Relaxed crystal structures

Nd2SiS5 (P21/c), relaxed in HSE06:
{"group": "P2_1/c", "cell": {"a": 7.55, "b": 12.478, "c": 7.8, "beta": 101.3}, "sites": [["Nd", "4e", 0.1614, 0.1644, 0.13], ["Nd", "4e", 0.2394, 0.5941, 0.0435], ["Si", "4e", 0.3322, 0.6166, 0.5957], ["S", "4e", 0.1298, 0.7036, 0.6958], ["S", "4e", 0.1361, 0.1213, 0.4949], ["S", "4e", 0.1738, 0.5297, 0.3864], ["S", "4e", 0.4202, 0.0035, 0.2817], ["S", "4e", 0.4735, 0.2282, 0.9492]]}

LaLu3S6 (P21/m), relaxed in HSE06:
{"group": "P2_1/m", "cell": {"a": 10.971, "b": 3.957, "c": 11.214, "beta": 108.93}, "sites": [["La", "2e", 0.0517, 0.25, 0.1967], ["Lu", "2e", 0.1613, 0.25, 0.5887], ["Lu", "2e", 0.4459, 0.25, 0.3336], ["Lu", "2e", 0.679, 0.25, 0.0006], ["S", "2e", 0.1221, 0.25, 0.9635], ["S", "2e", 0.3924, 0.25, 0.5561], ["S", "2e", 0.4774, 0.25, 0.1108], ["S", "2e", 0.7284, 0.25, 0.7697], ["S", "2e", 0.801, 0.25, 0.2515], ["S", "2e", 0.9182, 0.25, 0.5902]]}

Ho12Si5S28 (P1), relaxed in HSE06:
{"group": "P1", "cell": {"a": 9.702, "b": 11.245, "c": 11.261, "alpha": 61.07, "beta": 64.5, "gamma": 64.45}, "sites": [["Ho", "1a", 0, 0, 0], ["Ho", "1a", -0.0017, 0.4816, 0.5379], ["Ho", "1a", 0.2613, 0.4686, 0.9846], ["Ho", "1a", 0.2715, 0.9562, 0.5027], ["Ho", "1a", 0.3512, 0.1903, 0.6978], ["Ho", "1a", 0.3538, 0.6588, 0.2111], ["Ho", "1a", 0.4827, 0.5257, 0.5822], ["Ho", "1a", 0.4959, 0.0473, 0.0499], ["Ho", "1a", 0.7644, 0.9146, 0.4632], ["Ho", "1a", 0.787, 0.4245, 0.9388], ["Ho", "1a", 0.9001, 0.304, 0.2998], ["Ho", "1a", 0.9106, 0.764, 0.8241], ["Si", "1a", 0.1295, 0.0114, 0.2244], ["Si", "1a", 0.465, 0.2246, 0.3414], ["Si", "1a", 0.4637, 0.7267, 0.8455], ["Si", "1a", 0.7976, 0.1431, 0.7513], ["Si", "1a", 0.7958, 0.6522, 0.262], ["S", "1a", 0.0247, 0.9911, 0.7514], ["S", "1a", 0.0273, 0.5083, 0.2669], ["S", "1a", 0.0354, 0.2831, 0.7864], ["S", "1a", 0.0396, 0.8313, 0.2682], ["S", "1a", 0.2202, 0.195, 0.1896], ["S", "1a", 0.2289, 0.6988, 0.6952], ["S", "1a", 0.2354, 0.2212, 0.4859], ["S", "1a", 0.2333, 0.7237, 0.9916], ["S", "1a", 0.2792, 1.002, 0.997], ["S", "1a", 0.29, 0.4908, 0.4883], ["S", "1a", 0.3552, 0.8543, 0.291], ["S", "1a", 0.3951, 0.3158, 0.8202], ["S", "1a", 0.4575, 0.9165, 0.6667], ["S", "1a", 0.4704, 0.4031, 0.1524], ["S", "1a", 0.5522, 0.0336, 0.303], ["S", "1a", 0.5518, 0.5377, 0.8042], ["S", "1a", 0.6033, 0.6942, 0.9669], ["S", "1a", 0.611, 0.1958, 0.4557], ["S", "1a", 0.6422, 0.5403, 0.2988], ["S", "1a", 0.6611, 0.0202, 0.7807], ["S", "1a", 0.7078, 0.688, 0.4533], ["S", "1a", 0.7174, 0.1855, 0.9398], ["S", "1a", 0.7957, 0.8334, 0.0755], ["S", "1a", 0.7997, 0.3281, 0.5698], ["S", "1a", 0.8746, 0.6698, 0.6666], ["S", "1a", 0.8947, 0.1646, 0.1582], ["S", "1a", 0.9655, 0.4968, 1.0067], ["S", "1a", 0.9944, 0.0149, 0.4467]]}

La2S3 (Pnma), relaxed in HSE06:
{"group": "Pnma", "cell": {"a": 7.595, "b": 4.147, "c": 15.871}, "sites": [["La", "4c", 0.1469, 0.25, 0.2045], ["La", "4c", 0.2642, 0.25, 0.9557], ["S", "4c", 0.0114, 0.25, 0.3905], ["S", "4c", 0.145, 0.25, 0.7806], ["S", "4c", 0.3718, 0.25, 0.5672]]}

GeSiS4 (I222), relaxed in HSE06:
{"group": "I222", "cell": {"a": 10.719, "b": 6.364, "c": 5.733}, "sites": [["Si", "2a", 0, 0, 0], ["Ge", "2c", 0, 0, 0.5], ["S", "8k", 0.1078, 0.1828, 0.2394]]}
